Relaxed surfaces of ZrTiSb (I4/mmm)

Miller indices refer to the conventional cell with roughly a = 4.0 Å, c = 15.5 Å. A slab's termination, or an adsorbate's site, needn't be the most stable one. Unless it was free, the lattice is the bulk crystal's, which may come from another functional.

A (001) slab (2 Sb, 2 Ti and 2 Zr atoms), relaxed in RPBE:
6
Lattice="4.0206 0 0 0 4.0206 0 0 0 20.6171" pbc="T T F"
Zr 0 0 7.946
Sb 2.01 2.01 8.167
Ti 2.01 0 10.309
Ti 0 2.01 10.309
Sb 2.01 2.01 12.45
Zr 0 0 12.671

A (001) slab with H added as an adsorbate (1 H, 4 Sb, 4 Ti and 4 Zr atoms), relaxed in RPBE with the first 8 atoms held:
13
Lattice="4.0206 4.0206 0 -4.0206 4.0206 0 0 0 20.6171" pbc="T T F"
Zr 0 0 6.696
Zr 0 4.021 6.696
Sb -2.01 2.01 6.917
Sb 2.01 2.01 6.917
Ti 0 2.01 9.059
Ti -2.01 4.021 9.059
Ti 2.01 4.021 9.059
Ti 0 6.031 9.059
Sb -1.803 6.031 11.168
Sb 1.803 6.031 11.168
Zr 0 0.286 11.702
Zr 0 3.736 11.701
H 0 2.011 12.871

A (001) slab (4 Sb, 4 Ti and 4 Zr atoms), relaxed in RPBE with the first 8 atoms held:
12
Lattice="4.0206 4.0206 0 -4.0206 4.0206 0 0 0 20.6171" pbc="T T F"
Zr 0 0 6.696
Zr 0 4.021 6.696
Sb -2.01 2.01 6.917
Sb 2.01 2.01 6.917
Ti 0 2.01 9.059
Ti -2.01 4.021 9.059
Ti 2.01 4.021 9.059
Ti 0 6.031 9.059
Sb -2.009 2.01 11.194
Sb 2.009 2.01 11.194
Zr 0 4.023 11.411
Zr 0 8.039 11.411
